GdSnO (C2/m)

This crystal was built from GdSiO (R-3m; itself a constructed crystal) by replacing Si by Sn.

We optimised the atoms and lattice with plane-wave PBEsol in our DFT code, keeping the symmetry. For comparison we relaxed it with the machine-learned potential SevenNet-l3i5 and r2SCAN (our DFT code).

Computing times, on virtual CPUs of a shared AMD EPYC server
Method | k-points | One run
PBEsol (our DFT code) | 8×5×4 | 55 s on 2 CPUs
r2SCAN (our DFT code) | 8×5×4 | 1.9 min on 2 CPUs
TM (VASP) | 8×5×4 | not given
HSE06 (our DFT code) | 8×5×4 | 53 s on 16 CPUs
SevenNet-l3i5 | n/a | under 1 s on 1 CPU
One run is the wall time to compute the 12-atom cell from scratch, at fixed geometry with those k-points, plus any analysis of its bands, orbitals and charges, which differs between methods.

To within 0.02 Å, the relaxed crystal has the higher symmetry R-3m. In a test of crystals so near a higher symmetry, about one in twenty had stopped over 1 meV per atom short of its minimum. PBEsol: Without U the 4f levels lie too near the Fermi level. r2SCAN: Without U the 4f levels lie too near the Fermi level. The density of states is a broadened average over interpolated bands, and can be 20% or more from the value at the Fermi level itself. Bulk GdSnO was computed with one antiparallel order, which can lower its symmetry. At its relaxed geometry under PBEsol, the parallel order ends within 15 meV per magnetic atom, so the true order is left open.

The crystal is monoclinic (C2/m). Its 12-atom cell in fractional coordinates:
a, b, c = 3.967, 6.856, 9.369 Å; α, β, γ = 75.9°, 90°, 90°
O 0 0.8654 0.4039
O 0 0.1346 0.5961
O 0.5 0.3654 0.4039
O 0.5 0.6346 0.5961
Sn 0.5 0.1379 0.0874
Sn 0.5 0.8621 0.9126
Sn 0 0.6379 0.0874
Sn 0 0.3621 0.9126
Gd 0 0.7826 0.6522
Gd 0 0.2174 0.3478
Gd 0.5 0.2826 0.6522
Gd 0.5 0.7174 0.3478

Property | Method and value
Formation energy (eV/atom) | PBEsol gives −2.128, SevenNet-l3i5 gives −2.063, r2SCAN gives −2.195
Volume per atom (Å³) | PBEsol gives 20.60, SevenNet-l3i5 gives 21.77, r2SCAN gives 21.17
Bulk modulus (GPa) | PBEsol gives 76, SevenNet-l3i5 gives 73, r2SCAN gives 80
Density of states within 0.4 eV of E_F (states/eV per atom) | PBEsol gives 1.24, r2SCAN gives 0.34

It has no band gap in PBEsol, and the states at the Fermi level are mainly Gd f.

At 0 K, PBEsol finds no imaginary vibration at the zone centre.